Cd3BiBr2Cl (Pm)

Cd3BiBr2Cl was derived from Cd3SbBr3 (Pm; itself a constructed crystal) by replacing 33.3% of the Br by Cl in an ordered pattern, then replacing Sb by Bi.

Method
Structure relaxed by PBEsol in our DFT code. Also run on that structure: the hybrid HSE06 (VASP) and TASK (VASP). Relaxed separately: the machine-learned potential PET-OMAD-S.

Computing times, on virtual CPUs of a shared Intel Xeon server
Method | k-points | One run
PBEsol (our DFT code) | 4×5×3 | 71 s on 1 CPU
TASK (VASP) | 4×5×3 | not given
sX-LDA (VASP) | 2×3×2 | not given
HSE06 (VASP) | 2×3×2 | not given
PET-OMAD-S | n/a | under 1 s on 1 CPU
One run is the wall time to compute the 7-atom cell from scratch, at fixed geometry with those k-points, plus any analysis of its bands, orbitals and charges, which differs between methods.

Spin-orbit coupling is left out of the properties listed below, though the crystal holds Bi. The formation energy's elemental references include the Br2 molecule. TASK is a meta-GGA for band gaps, whose exchange depends strongly on the kinetic energy density, with LDA correlation.

Structure
data_Cd3BiBr2Cl
_symmetry_space_group_name_H-M 'Pm'
_symmetry_Int_Tables_number 6
_cell_length_a 7.443
_cell_length_b 4.778
_cell_length_c 7.483
_cell_angle_alpha 90
_cell_angle_beta 96.76
_cell_angle_gamma 90
loop_
_atom_site_label
_atom_site_fract_x
_atom_site_fract_y
_atom_site_fract_z
Cl1 0.8802 0 0.3275
Br1 0.8275 0.5 0.8937
Br2 0.4729 0.5 0.4227
Cd1 0.9913 0 0.0283
Cd2 0.5454 0 0.2398
Cd3 0.458 0.5 0.7802
Bi1 0.3311 0 0.9105

Properties
Band gap (eV): PBEsol gives 0.00, HSE06 gives 0.71, TASK gives 1.02
Formation energy (eV/atom): PBEsol gives −0.564, PET-OMAD-S gives −0.554
Volume per atom (Å³): PBEsol gives 37.75, PET-OMAD-S gives 37.41
Bulk modulus (GPa): PET-OMAD-S gives 17
Harmonic-mean electron mass (m_e): TASK gives 0.160
Harmonic-mean hole mass (m_e): TASK gives 0.19

It has no band gap in PBEsol. Local-orbital PBEsol in the program SIESTA has no result, as its relaxation didn't settle in 14 steps. TASK in the program GPAW has no result, as it didn't converge within the allowed steps.

Stability
At 0 K, PBEsol finds a vibration that is very soft or unstable.